Relaxed point defects in SiGe3O8Sr12 (P42/nmc)

Each is one defect in a periodic cell, named by the atoms that it adds and removes. Nearby atoms may have rearranged, and its site needn't be the most stable one. Unless it was free, the lattice is the bulk crystal's, which may come from another functional.

One interstitial Ge atom (Ge7O16Si2Sr24, charge +1, atomic moments summing to 0.4 μB), relaxed in r2SCAN:
49
Lattice="10.1012 0 0 0 10.1012 0 0 0 10.2067" pbc="T T T"
Sr 2.41 2.434 0.044
Si 0.054 0.059 0.051
Sr 7.87 2.254 0.101
Ge 0.037 5.015 0.097
Sr 7.901 7.798 0.054
Ge 5.614 4.193 0.414
O 0.017 8.83 0.991
O 0.031 1.32 1.062
Sr 5.097 7.943 2.369
O 2.631 2.558 2.645
Sr 7.415 5.008 2.631
Sr 3.042 5.08 2.635
O 2.537 7.582 2.601
O 7.653 7.571 2.553
Sr 2.136 0.021 2.673
Sr 5.182 1.959 2.659
O 7.697 2.401 2.715
Sr 0.086 2.96 2.838
Sr 0.046 7.113 2.775
Sr 8.205 10.031 2.818
O 5.428 5.932 3.88
O 5.227 3.424 4.832
Ge 0.155 0.112 5.116
Sr 2.734 2.594 5.141
Sr 2.619 7.632 5.108
Ge 5.07 9.863 5.073
Sr 7.546 2.483 5.2
Si 4.997 5.008 5.158
Ge 9.779 5.065 5.212
Sr 7.273 7.362 5.161
O 3.391 5.199 5.397
O 5.846 5.405 6.496
Sr 10.012 8.164 7.399
Sr 2.99 0.07 7.533
Sr 1.906 5.148 7.502
Sr 7.056 0.026 7.623
Sr 0.023 2.085 7.564
O 2.562 2.604 7.624
O 2.388 7.697 7.583
O 7.571 2.523 7.704
Sr 5.072 3.075 7.757
Sr 5.005 7.343 7.843
O 7.562 7.631 7.764
Sr 7.964 5.067 7.862
O 8.886 0.047 9.243
O 1.384 0.121 9.341
Ge 3.892 5.463 9.871
Ge 5.038 0.011 10.2
Sr 2.176 7.832 10.189

One interstitial Ge atom (Ge7O16Si2Sr24, charge +3, atomic moments summing to 0.4 μB), loosely relaxed in r2SCAN:
49
Lattice="10.1012 0 0 0 10.1012 0 0 0 10.2067" pbc="T T T"
Ge 4.564 0.007 0.042
Sr 7.968 2.579 0.083
Ge 5.076 5.039 0.101
Sr 7.949 7.491 0.077
Ge 0.053 5.062 0.15
O 0.347 1.333 0.838
O 0.366 8.8 0.874
Sr 2.129 0.007 2.312
Sr 5.081 2.155 2.312
Sr 5.1 7.929 2.296
Sr 7.139 5.048 2.403
Sr 7.945 10.089 2.432
Sr 3.042 5.051 2.451
O 7.642 7.532 2.546
O 2.592 2.55 2.615
O 7.624 2.555 2.553
O 2.613 7.547 2.618
Sr 0.068 2.968 2.734
Sr 0.075 7.141 2.735
O 5.134 6.312 4.171
O 5.067 3.677 4.27
Ge 0.186 10.099 4.728
Sr 2.744 2.777 5.108
Sr 7.356 2.9 5.126
Sr 7.377 7.163 5.122
Sr 2.782 7.351 5.102
Ge 5.635 10.065 5.079
Si 5.025 5.032 5.168
Ge 10.032 5.037 5.192
Ge 8.074 10.089 5.55
O 3.648 5.094 6.014
O 6.251 5.037 6.241
Sr 10.032 8.063 7.347
Sr 10.011 2.027 7.354
O 2.484 2.514 7.601
O 2.479 7.594 7.599
Sr 2.871 0.005 7.651
Sr 1.922 5.05 7.714
O 7.568 2.548 7.849
O 7.563 7.524 7.845
Sr 5.076 3.048 7.937
Sr 8.064 5.043 7.904
Sr 5.068 7.004 7.927
Sr 6.895 10.073 8.215
O 0.578 10.086 8.7
O 8.397 10.092 10.114
Si 10.034 0 10.2
Sr 2.314 2.613 10.181
Sr 2.319 7.504 10.187

One interstitial Ge atom (Ge7O16Si2Sr24, charge -1, atomic moments summing to 0.4 μB), loosely relaxed in r2SCAN:
49
Lattice="10.1012 0 0 0 10.1012 0 0 0 10.2067" pbc="T T T"
Ge 10.061 3.835 0.05
Ge 5.057 4.999 0.094
Si 0.021 10.076 0.073
O 9.281 0.907 1.107
O 0.821 9.109 1.103
Sr 2.374 5.015 1.991
Sr 7.689 4.992 2.027
Sr 5.1 7.704 2.431
Sr 5.044 2.27 2.498
O 7.654 7.581 2.513
O 2.531 2.401 2.569
O 7.485 2.586 2.688
O 2.656 7.441 2.676
Sr 10.086 2.476 2.804
Sr 0.078 7.486 2.792
Sr 2.421 9.999 2.917
Sr 7.72 10.097 2.926
O 5.226 6.266 4.326
O 4.974 3.568 4.526
Ge 5.065 9.993 4.967
Sr 2.652 2.815 5.114
Ge 0.03 5.005 5.085
Sr 2.774 7.222 5.139
Sr 7.451 7.172 5.113
Ge 0.026 10.064 5.077
Sr 7.432 2.809 5.163
Si 5.089 4.982 5.278
O 6.376 4.919 6.28
O 3.796 5.167 6.256
Sr 2.986 0.009 7.377
Sr 7.149 9.998 7.365
Sr 0.032 1.988 7.548
Sr 10.082 8.028 7.496
O 2.648 2.549 7.593
O 7.478 7.494 7.583
O 7.568 2.362 7.652
Sr 5.101 3.009 7.736
O 2.557 7.646 7.665
Sr 5.046 6.98 7.782
Sr 2.019 5.042 7.927
Sr 8.135 4.984 7.982
O 8.983 9.568 9.199
O 1.188 0.517 9.25
Ge 0.119 6.201 10.113
Sr 7.521 7.859 10.13
Sr 7.513 2.068 10.176
Sr 2.674 2.195 10.159
Sr 2.61 7.964 10.195
Ge 5.069 10.052 10.157

One interstitial Ge atom (Ge7O16Si2Sr24, charge -3, atomic moments summing to 0.5 μB), loosely relaxed in r2SCAN:
49
Lattice="10.1012 0 0 0 10.1012 0 0 0 10.2067" pbc="T T T"
Ge 0.021 5.223 0.108
O 0.003 1.499 0.585
O 0.002 8.934 0.829
Sr 2.577 5.104 1.876
Sr 7.562 5.119 1.958
Sr 5.065 8.069 2.061
O 2.462 7.717 2.339
O 7.659 7.724 2.355
O 2.489 2.523 2.456
O 7.635 2.507 2.473
Sr 5.06 2.438 2.642
Sr 0.013 2.84 2.633
Sr 0.015 7.415 2.755
Sr 2.397 0.034 2.917
Sr 7.731 0.029 2.974
Ge 5.053 5.428 3.246
Ge 5.053 9.984 4.725
Sr 2.898 7.12 4.944
Ge 0.038 0.07 4.981
Sr 7.206 7.124 4.979
Sr 2.636 2.976 5.107
Sr 7.467 2.987 5.125
Ge 10.098 5.115 5.128
O 5.056 3.157 5.177
Si 5.05 4.903 5.484
O 5.044 6.673 5.635
O 3.696 4.799 6.461
O 6.407 4.812 6.455
Sr 10.09 7.942 7.135
Sr 2.985 10.028 7.214
Sr 7.081 10.032 7.25
Sr 10.088 1.926 7.465
O 2.419 2.409 7.62
O 7.657 2.406 7.631
O 2.443 7.558 7.595
O 7.636 7.568 7.603
Sr 5.041 2.896 7.669
Sr 1.957 5.021 7.903
Sr 5.029 6.961 7.923
Sr 8.08 5.021 7.973
O 1.299 0.002 9.045
O 8.801 0.003 9.046
Ge 5.033 0.034 9.887
Si 0 0.084 10.022
Sr 2.499 2.139 10.104
Sr 7.598 2.125 10.127
Sr 2.202 7.967 10.072
Sr 7.888 7.96 10.083
Ge 5.097 4.819 10.154

One interstitial Sr atom (Ge6O16Si2Sr25, charge +2), loosely relaxed in r2SCAN:
49
Lattice="10.1012 0 0 0 10.1012 0 0 0 10.2067" pbc="T T T"
Ge 5.088 0.196 0.138
Ge 10.067 4.956 0.096
O 9.787 8.77 0.667
O 10.015 1.257 1.012
Sr 4.938 2.858 1.789
Sr 2.763 5.229 2.122
Sr 7.251 5.19 2.154
Sr 10.099 7.117 2.448
O 2.585 2.674 2.547
O 7.589 7.607 2.5
O 2.464 7.671 2.456
Sr 5.046 7.842 2.489
Sr 8.327 10.002 2.453
O 7.436 2.71 2.625
Sr 0 2.99 2.714
Sr 2.36 0.079 2.94
O 4.97 5.426 3.506
Sr 5.965 1.282 4.053
O 5.108 3.26 5.042
Ge 9.985 0.136 5.052
Sr 2.518 2.997 5.128
Si 5.04 4.917 5.054
Sr 2.366 7.314 5.126
Sr 7.656 7.477 5.099
Sr 7.794 3.358 5.219
Ge 0.054 5.197 5.167
Ge 4.814 9.163 5.257
O 6.377 5.415 5.86
O 3.731 5.291 5.96
Sr 2.954 0.062 7.414
Sr 7.045 0.075 7.446
Sr 10.063 2.107 7.45
Sr 4.991 7.078 7.501
O 2.487 2.591 7.612
O 7.524 2.699 7.572
Sr 10.065 8.217 7.632
Sr 5.007 3.064 7.743
O 2.39 7.655 7.697
O 7.606 7.71 7.678
Sr 2.032 5.159 7.92
Sr 7.977 5.226 7.944
O 8.884 0.319 9.005
O 1.35 0.06 9.294
Ge 5.031 5.244 10.01
Si 10.051 0.068 10.11
Sr 7.807 2.386 10.115
Sr 7.464 7.902 10.126
Sr 2.538 8.026 10.139
Sr 2.204 2.313 10.152

One interstitial Sr atom (Ge6O16Si2Sr25, charge +1, atomic moments summing to 0.4 μB), loosely relaxed in r2SCAN:
49
Lattice="10.1012 0 0 0 10.1012 0 0 0 10.2067" pbc="T T T"
Ge 5.064 0.205 0.095
Ge 10.063 5.002 0.093
O 9.776 8.782 0.695
O 9.985 1.274 1.018
Sr 4.925 2.834 1.747
Sr 2.78 5.238 2.107
Sr 7.254 5.185 2.147
O 2.477 7.677 2.441
O 2.514 2.753 2.466
Sr 10.098 7.151 2.469
O 7.591 7.616 2.516
Sr 5.057 7.826 2.501
O 7.417 2.685 2.595
Sr 8.323 10.083 2.612
Sr 0 3.055 2.677
Sr 2.377 0.099 2.88
O 4.994 5.406 3.519
Sr 5.688 1.27 4.015
Ge 0.081 0.08 5.106
Sr 2.496 2.998 5.108
O 5.064 3.279 5.115
Si 5.033 4.935 5.083
Sr 2.352 7.343 5.124
Sr 7.674 7.419 5.106
Sr 7.748 3.247 5.189
Ge 0.046 5.165 5.157
Ge 4.903 9.061 5.274
O 6.379 5.394 5.892
O 3.719 5.335 5.965
Sr 7.115 0.087 7.331
Sr 2.95 0.049 7.374
Sr 10.081 2.111 7.444
Sr 5.004 7.068 7.546
O 2.491 2.599 7.602
O 7.551 2.694 7.586
O 2.401 7.655 7.712
O 7.631 7.703 7.679
Sr 10.074 8.202 7.664
Sr 5.02 3.023 7.758
Sr 2.049 5.17 7.9
Sr 7.986 5.215 7.929
O 8.888 0.304 9.003
O 1.349 0.06 9.326
Ge 5.041 5.227 10.022
Si 10.038 0.072 10.131
Sr 2.184 2.333 10.134
Sr 7.791 2.355 10.109
Sr 2.567 8.046 10.139
Sr 7.47 7.966 10.13

One interstitial Si atom (Ge6O16Si3Sr24, charge +4), loosely relaxed in r2SCAN:
49
Lattice="10.1012 0 0 0 10.1012 0 0 0 10.2067" pbc="T T T"
Sr 7.972 2.341 0.007
Sr 2.048 2.404 0
Sr 2.182 7.771 0.022
Sr 7.876 7.809 0.014
Si 10.079 0.007 0.076
Ge 10.049 5.06 0.093
Si 5.011 2.857 0.225
O 10.088 8.772 0.993
O 10.057 1.272 1.104
Sr 7.094 5.037 2.227
Sr 2.963 5.013 2.309
O 2.54 7.563 2.499
O 7.53 7.566 2.496
Sr 5.034 7.972 2.581
O 2.478 2.566 2.681
O 7.551 2.559 2.703
Sr 10.081 7.043 2.685
Sr 1.951 0.047 2.759
Sr 8.132 0.035 2.821
Sr 10.071 3.072 2.772
Sr 5.077 1.882 3.081
O 5.063 5.701 3.602
O 5.002 3.386 4.932
Sr 2.428 2.848 5.148
Si 5.025 5.015 5.084
Sr 2.457 7.413 5.095
Sr 7.584 7.353 5.087
Ge 0 0.008 5.193
Sr 7.619 2.96 5.157
Ge 5.012 9.692 5.155
Ge 10.089 5.117 5.253
O 3.717 5.43 5.96
O 6.34 5.37 5.984
Sr 2.84 0.031 7.434
Sr 7.223 0.032 7.392
Sr 5.019 2.839 7.395
Sr 10.074 2.093 7.471
Sr 5.033 7.152 7.469
Sr 10.07 8.053 7.527
O 2.455 2.577 7.615
O 7.589 2.564 7.615
O 7.551 7.633 7.742
Sr 2.048 5.107 7.8
Sr 8.004 5.095 7.837
O 2.488 7.642 7.752
O 8.755 0.027 9.338
O 1.306 0.058 9.353
Ge 4.972 5.058 9.912
Ge 5.004 0.58 10.194

One interstitial Si atom (Ge6O16Si3Sr24, charge +3, atomic moments summing to 0.4 μB), loosely relaxed in r2SCAN:
49
Lattice="10.1012 0 0 0 10.1012 0 0 0 10.2067" pbc="T T T"
Sr 7.945 2.319 0.015
Sr 2.073 2.357 0.007
Sr 2.246 7.814 0.01
Sr 7.829 7.802 0
Ge 10.055 5.015 0.077
Si 10.073 10.093 0.068
Si 5.007 3.023 0.4
O 10.091 8.737 0.953
O 10.06 1.243 1.11
Sr 3.009 4.974 2.246
Sr 7.045 4.998 2.22
O 2.531 7.542 2.49
O 7.536 7.545 2.489
Sr 5.032 7.952 2.544
Sr 10.081 7.011 2.646
O 2.454 2.532 2.72
O 7.574 2.531 2.727
Sr 1.955 0.03 2.8
Sr 8.116 0.024 2.832
Sr 10.072 3.049 2.79
Sr 5.043 1.839 3.098
O 5.039 5.673 3.597
O 5.005 3.369 4.968
Si 5.023 5.002 5.086
Sr 2.437 7.383 5.074
Sr 7.618 7.353 5.076
Ge 5.027 9.647 5.139
Ge 10.088 0.027 5.207
Sr 2.436 2.888 5.166
Sr 7.593 2.947 5.164
Ge 10.092 5.11 5.266
O 3.716 5.43 5.957
O 6.351 5.382 5.953
Sr 2.858 0.04 7.407
Sr 7.199 0.042 7.401
Sr 5.034 7.18 7.422
Sr 10.074 2.112 7.485
Sr 5.023 2.865 7.505
Sr 10.078 8.081 7.535
O 2.459 2.585 7.634
O 7.589 2.573 7.628
O 7.575 7.646 7.718
O 2.483 7.656 7.733
Sr 2.059 5.119 7.82
Sr 7.991 5.112 7.829
O 8.744 0.022 9.338
O 1.289 0.053 9.325
Ge 5.032 5.181 9.801
Ge 4.995 0.676 10.168

O in place of one Ge atom (Ge5O17Si2Sr24, charge +2), relaxed in r2SCAN:
48
Lattice="10.1012 0 0 0 10.1012 0 0 0 10.2067" pbc="T T T"
Sr 7.851 2.192 0.084
Ge 5.159 5.043 0.077
Ge 0.055 5.081 0.111
Sr 7.787 7.869 0.073
O 0.319 1.356 0.75
O 0.394 8.859 0.882
Sr 2.257 0.003 2.303
Sr 5.152 2.062 2.316
Sr 5.148 8.049 2.336
Sr 7.207 5.049 2.385
Sr 3.124 5.056 2.391
O 2.596 2.539 2.543
Sr 0.098 3.061 2.576
Sr 0.099 7.066 2.584
O 2.615 7.556 2.555
O 7.736 2.378 2.679
O 7.724 7.708 2.678
Sr 8.062 10.093 3.493
O 5.199 3.742 4.136
O 5.207 6.348 4.138
Ge 4.969 0.012 4.985
Sr 2.936 2.682 5.036
Sr 2.952 7.415 5.037
Si 5.069 5.043 5.1
Ge 9.904 5.045 5.084
Sr 7.337 2.868 5.208
Sr 7.352 7.228 5.203
O 3.63 5.055 5.837
O 8.942 10.078 5.849
O 6.224 5.037 6.251
Sr 10.006 1.823 7.23
Sr 10.005 8.234 7.233
O 2.485 2.522 7.53
Sr 1.848 5.039 7.518
O 2.5 7.557 7.522
Sr 7.047 10.075 7.512
Sr 3.08 10.097 7.591
O 7.59 2.499 7.723
O 7.566 7.565 7.713
Sr 5.062 7.029 7.919
Sr 5.08 3.012 7.967
Sr 8.032 5.037 8.008
O 0.951 10.053 8.719
O 8.619 10.062 9.543
Si 0.055 0 10.089
Ge 4.847 0.011 10.116
Sr 2.299 2.603 10.081
Sr 2.303 7.549 10.074

O in place of one Ge atom (Ge5O17Si2Sr24, charge +1, atomic moments summing to 0.2 μB), loosely relaxed in r2SCAN:
48
Lattice="10.1012 0 0 0 10.1012 0 0 0 10.2067" pbc="T T T"
Sr 7.891 2.211 0.087
Ge 5.179 5.039 0.086
Ge 0.051 5.084 0.109
Sr 7.831 7.852 0.083
O 0.332 1.348 0.739
O 0.394 8.844 0.85
Sr 2.219 0.004 2.339
Sr 5.168 2.027 2.319
Sr 5.169 8.084 2.342
Sr 3.148 5.059 2.429
Sr 7.237 5.051 2.414
O 2.624 2.561 2.517
O 2.64 7.544 2.531
Sr 0.115 3.046 2.607
Sr 0.114 7.074 2.61
O 7.748 2.386 2.677
O 7.74 7.715 2.68
Sr 8.173 0 3.552
O 5.213 3.747 4.114
O 5.222 6.349 4.124
Ge 5.012 0.018 4.976
Sr 2.934 2.623 5.022
Sr 2.951 7.472 5.026
Si 5.046 5.044 5.082
Ge 9.853 5.057 5.096
Sr 7.298 2.827 5.211
Sr 7.312 7.27 5.209
O 3.568 5.054 5.733
O 8.838 10.074 5.934
O 6.155 5.033 6.278
Sr 9.987 1.803 7.177
Sr 9.997 8.236 7.18
O 2.513 2.539 7.535
Sr 1.842 5.037 7.48
O 2.529 7.54 7.527
Sr 3.069 0 7.562
Sr 7.006 10.077 7.554
O 7.584 2.512 7.733
O 7.553 7.556 7.725
Sr 5.062 7.043 7.949
Sr 5.08 2.99 7.981
Sr 8.035 5.041 7.987
O 0.934 10.053 8.688
O 8.615 10.067 9.554
Ge 4.837 0.01 10.118
Sr 2.301 2.612 10.087
Sr 2.301 7.529 10.082
Si 0.058 10.098 10.072

O in place of one Sr atom (Ge6O17Si2Sr23, charge -2), relaxed in r2SCAN:
48
Lattice="10.1012 0 0 0 10.1012 0 0 0 10.2067" pbc="T T T"
Si 10.097 9.993 0.005
Ge 5.109 5.154 0.087
Ge 0.023 5.238 0.198
O 10.092 1.287 0.863
O 0.202 8.821 1.103
Sr 5.026 2.035 2.243
Sr 3.004 5.001 2.369
Sr 5.043 8.012 2.393
O 2.477 2.504 2.495
O 7.602 2.506 2.528
Sr 7.073 4.976 2.499
O 2.558 7.489 2.547
O 7.576 7.551 2.499
Sr 8.056 10.088 2.548
Sr 10.095 7.096 2.733
Sr 2.037 10.057 2.664
Sr 0.002 2.924 2.833
O 4.97 3.7 4.127
O 5.113 6.296 4.145
Ge 10.04 10.06 4.943
Ge 5.029 10.067 4.958
Sr 2.694 2.628 5.142
Si 5.058 4.988 5.116
Ge 0.005 5.1 5.076
Sr 2.696 7.345 5.1
Sr 7.393 7.448 5.089
Sr 7.44 2.49 5.206
O 6.379 4.955 6.06
O 3.767 5.086 6.107
Sr 2.947 0.075 7.463
Sr 10.083 8.226 7.469
Sr 7.059 0.013 7.604
O 2.729 2.552 7.63
O 2.485 7.533 7.605
O 7.549 7.526 7.602
O 7.358 2.485 7.675
Sr 1.803 4.898 7.702
Sr 8.262 4.9 7.668
Sr 5 6.968 7.747
Sr 5.048 3.07 8.005
O 10.068 3.773 9.096
O 1.216 9.916 9.156
O 8.686 9.811 9.441
Sr 1.965 2.423 9.991
Sr 8.13 2.464 9.998
Sr 7.609 7.592 10.144
Sr 2.382 7.745 10.143
Ge 4.946 10.022 10.078

O in place of one Sr atom (Ge6O17Si2Sr23, charge -4), relaxed in r2SCAN:
48
Lattice="10.1012 0 0 0 10.1012 0 0 0 10.2067" pbc="T T T"
Ge 5.017 5.186 0.228
Ge 10.09 5.297 0.501
O 0.019 1.258 0.887
O 0.028 8.786 1.031
Sr 5.035 2.222 2.188
Sr 2.684 5.041 2.318
Sr 7.386 5.022 2.318
Sr 5.036 7.902 2.322
Sr 2.158 0.006 2.599
Sr 7.911 0.027 2.575
O 2.507 2.527 2.606
O 7.581 2.521 2.596
O 2.542 7.58 2.578
O 7.535 7.602 2.55
Sr 10.099 2.867 2.854
Sr 10.085 7.357 2.92
O 5.067 6.277 4.194
O 5.064 3.617 4.355
Ge 10.064 0.002 4.883
Ge 5.027 10.024 4.933
Ge 10.048 5.154 5.022
Sr 2.81 2.534 5.148
Sr 2.798 7.365 5.131
Sr 7.295 7.391 5.119
Sr 7.318 2.527 5.175
Si 5.047 5.001 5.202
O 3.724 5.104 6.151
O 6.324 5.105 6.212
Sr 10.094 8.276 7.382
Sr 3.042 0.031 7.565
Sr 7.036 0.015 7.586
O 2.851 2.488 7.587
O 7.232 2.477 7.598
Sr 1.67 4.748 7.61
Sr 8.367 4.802 7.649
O 2.497 7.583 7.608
O 7.587 7.576 7.629
Sr 5.036 6.943 7.879
Sr 5.042 3.137 8.116
O 10.097 3.222 8.477
O 1.277 9.883 9.215
O 8.748 9.902 9.306
Sr 1.793 2.476 9.831
Sr 8.327 2.466 9.805
Sr 2.204 7.609 10.15
Ge 5.01 10.041 10.143
Sr 7.873 7.606 10.175
Si 10.097 10.003 10.188

O in place of one Sr atom (Ge6O17Si2Sr23, charge -3, atomic moments summing to 0.5 μB), loosely relaxed in r2SCAN:
48
Lattice="10.1012 0 0 0 10.1012 0 0 0 10.2067" pbc="T T T"
Ge 5.026 5.157 0.172
Ge 0.004 5.219 0.365
O 0.026 1.231 0.905
O 0.016 8.724 0.978
Sr 5.038 2.164 2.2
Sr 2.792 5.027 2.325
Sr 5.037 7.92 2.309
Sr 7.257 5.006 2.354
O 7.549 7.57 2.54
Sr 7.936 0.014 2.606
O 2.506 2.523 2.56
O 7.589 2.511 2.55
O 2.533 7.556 2.558
Sr 2.142 10.1 2.623
Sr 10.098 2.861 2.862
Sr 10.087 7.3 2.895
O 5.079 6.253 4.137
O 5.078 3.612 4.318
Ge 5.03 10.02 4.931
Ge 10.076 10.074 4.896
Ge 10.054 5.119 5.04
Sr 2.758 2.575 5.149
Sr 2.783 7.362 5.122
Sr 7.306 7.389 5.12
Sr 7.363 2.556 5.179
Si 5.049 4.995 5.168
O 3.714 5.093 6.101
O 6.315 5.104 6.189
Sr 10.092 8.287 7.377
Sr 3.017 0.041 7.527
Sr 7.043 0.018 7.559
O 2.792 2.508 7.608
O 7.286 2.492 7.621
O 2.481 7.55 7.615
O 7.6 7.556 7.638
Sr 1.731 4.824 7.652
Sr 8.312 4.86 7.686
Sr 5.037 6.968 7.853
Sr 5.043 3.11 8.069
O 10.087 3.514 8.792
O 1.278 9.898 9.21
O 8.741 9.929 9.303
Sr 8.235 2.431 9.896
Sr 1.881 2.451 9.919
Ge 5.006 10.028 10.112
Sr 7.821 7.641 10.177
Sr 2.26 7.653 10.151
Si 10.095 9.99 10.184

Ge in place of one O atom (Ge7O15Si2Sr24, charge -2), loosely relaxed in r2SCAN:
48
Lattice="10.1012 0 0 0 10.1012 0 0 0 10.2067" pbc="T T T"
Sr 2.194 2.072 0.094
Sr 7.914 2.065 0.085
Ge 5.01 5.182 0.106
Ge 10.093 4.773 0.291
Ge 10.096 0.294 1.574
Sr 7.419 5.063 2.109
Sr 2.661 5.069 2.157
Sr 5.045 7.885 2.32
Sr 5.038 2.29 2.359
O 2.538 7.565 2.576
O 7.551 7.557 2.57
O 2.584 2.621 2.7
O 7.5 2.63 2.685
Sr 10.092 7.43 2.674
Sr 10.099 2.891 2.986
Sr 7.678 0.054 3.124
Sr 2.405 0.057 3.173
O 5.043 6.416 4.287
O 5.042 3.749 4.357
Ge 5.049 0.018 4.933
Sr 2.738 7.247 5.118
Sr 7.368 7.254 5.109
Ge 10.089 0.071 5.158
Sr 2.779 2.923 5.21
Sr 7.313 2.928 5.2
Si 5.048 5.103 5.228
Ge 0.003 5.163 5.258
O 3.751 5.144 6.209
O 6.352 5.141 6.2
Sr 0.009 7.957 7.207
Sr 3.07 0.031 7.336
Sr 7.06 0.022 7.317
Sr 0.001 2.027 7.442
O 2.598 7.605 7.631
O 7.517 7.59 7.631
O 2.614 2.633 7.686
O 7.504 2.632 7.676
Sr 5.054 7.061 7.85
Sr 2.058 5.055 8.026
Sr 8.064 5.061 7.994
Sr 5.06 2.992 8.115
O 1.305 0.277 8.802
O 8.821 0.26 8.788
O 0.018 8.207 9.55
Si 0.01 9.857 9.659
Ge 5.067 0.075 10.104
Sr 2.366 8.033 10.181
Sr 7.755 8.023 10.162

Ge in place of one O atom (Ge7O15Si2Sr24, charge -1, atomic moments summing to 0.5 μB), loosely relaxed in r2SCAN:
48
Lattice="10.1012 0 0 0 10.1012 0 0 0 10.2067" pbc="T T T"
Sr 2.206 2.084 0.09
Sr 7.896 2.079 0.084
Ge 5.019 5.232 0.07
Ge 10.094 4.69 0.245
Ge 10.1 0.463 1.677
Sr 2.688 5.083 2.134
Sr 7.412 5.076 2.098
Sr 5.04 2.353 2.326
Sr 10.096 7.464 2.416
Sr 5.05 7.879 2.359
O 2.538 7.59 2.523
O 7.558 7.584 2.527
O 2.594 2.65 2.687
O 7.494 2.657 2.686
Sr 0.001 3.003 3.01
Sr 2.512 0.07 3.103
Sr 7.583 0.068 3.096
O 5.042 3.795 4.312
O 5.045 6.471 4.335
Ge 5.042 0.08 4.969
Sr 2.638 7.232 5.097
Sr 7.463 7.236 5.096
Ge 0.006 10.093 5.061
Sr 2.807 2.912 5.195
Sr 7.287 2.927 5.193
Si 5.044 5.122 5.22
Ge 10.096 5.188 5.279
O 3.744 5.132 6.202
O 6.343 5.124 6.205
Sr 7.047 0.03 7.341
Sr 3.077 0.041 7.358
Sr 0.008 7.991 7.363
Sr -0.001 1.976 7.484
O 2.578 7.604 7.621
O 7.533 7.594 7.62
O 2.58 2.583 7.692
O 7.535 2.579 7.685
Sr 5.053 7.03 7.733
Sr 2.049 5.03 7.998
Sr 8.058 5.041 7.98
Sr 5.059 3.001 8.093
O 1.285 0.14 8.876
O 8.831 0.125 8.872
O 0.017 8.127 9.817
Si 0.009 9.78 9.814
Ge 5.065 0.104 10.128
Sr 2.497 8.024 10.126
Sr 7.62 8.017 10.118

Ge in place of one Sr atom (Ge7O16Si2Sr23, charge +2), loosely relaxed in r2SCAN:
48
Lattice="10.1012 0 0 0 10.1012 0 0 0 10.2067" pbc="T T T"
Sr 2.44 7.656 0.032
Sr 7.623 7.682 0.011
Ge 5.022 5.222 0.075
Si 0.005 10.025 0.138
Ge 10.068 5.205 0.209
O 0.051 1.437 0.744
O 0.014 9.083 1.474
Sr 5.058 2.065 2.194
Sr 7.09 5.005 2.379
Sr 5.044 8.058 2.384
O 2.529 2.498 2.53
O 7.589 2.494 2.515
Sr 3.045 5.005 2.451
Sr 2.123 0.002 2.687
Sr 0.011 2.97 2.654
Sr 10.099 7.052 2.681
O 2.486 7.554 2.668
O 7.604 7.561 2.65
Sr 7.985 10.083 2.682
O 5.037 3.757 4.088
O 5.031 6.359 4.1
Ge 5.061 10.051 5.034
Sr 7.087 2.614 5.123
Si 5.059 5.061 5.074
Sr 2.884 7.418 5.141
Sr 7.212 7.426 5.135
Sr 3.03 2.581 5.156
Ge 0.007 4.897 5.198
Ge 10.064 0.421 5.289
O 3.755 5.091 6.035
O 6.413 5.086 5.962
Ge 0.009 2.663 6.07
Sr 2.942 0.084 7.614
Sr 7.159 0.093 7.591
O 2.478 7.538 7.619
O 7.611 7.557 7.623
O 2.767 2.564 7.702
O 7.363 2.576 7.703
Sr 10.097 8.171 7.714
Sr 2.033 4.969 7.785
Sr 8.07 4.975 7.782
Sr 5.037 7.135 7.845
Sr 5.059 3.002 8.165
O 1.281 9.715 9.394
O 8.753 9.805 9.475
Sr 2.154 2.405 10.107
Sr 8.015 2.355 10.08
Ge 5.023 10.06 10.115

Ge in place of one Sr atom (Ge7O16Si2Sr23, charge -4), loosely relaxed in r2SCAN:
48
Lattice="10.1012 0 0 0 10.1012 0 0 0 10.2067" pbc="T T T"
Ge 5.049 0.025 0.027
Si 0.004 0.069 0.142
Ge 0.005 5.288 0.1
Sr 2.441 7.922 0.059
Sr 7.67 7.943 0.079
O 0.028 1.532 0.846
O 10.084 9.1 1.365
Sr 3.079 5.094 2.266
Sr 6.993 5.079 2.262
Sr 5.058 2.032 2.513
O 2.577 2.642 2.494
O 7.549 2.642 2.475
Sr 0.002 3.204 2.625
O 2.599 7.576 2.554
O 7.503 7.566 2.573
Sr 5.051 8.219 2.574
Sr 0.002 7.094 2.717
Sr 1.888 0.078 2.999
Sr 8.188 0.067 3.014
O 5.113 3.966 3.944
O 5.031 6.515 4.254
Ge 10.093 1.365 5.115
Si 5.054 5.122 5.086
Ge 5.054 0.105 5.212
Sr 2.517 2.995 5.185
Sr 7.566 3.018 5.199
Ge 10.1 5.151 5.215
Sr 2.648 7.226 5.161
Sr 7.451 7.254 5.165
Ge 0.006 8.948 5.184
O 3.709 5.031 5.975
O 6.382 5.083 6.007
Sr 2.169 0.143 7.162
Sr 7.932 0.145 7.166
Sr 0.002 7.316 7.611
O 2.692 2.539 7.75
O 7.409 2.55 7.745
O 2.565 7.528 7.742
O 7.555 7.545 7.759
Sr 5.05 2.307 7.911
Sr 5.061 7.754 7.896
Sr 2.358 4.941 8.045
Sr 7.738 4.963 8.048
O 1.339 9.994 9.457
O 8.757 10.031 9.467
Ge 5.062 5.112 10.054
Sr 2.311 2.222 10.183
Sr 7.825 2.227 10.174
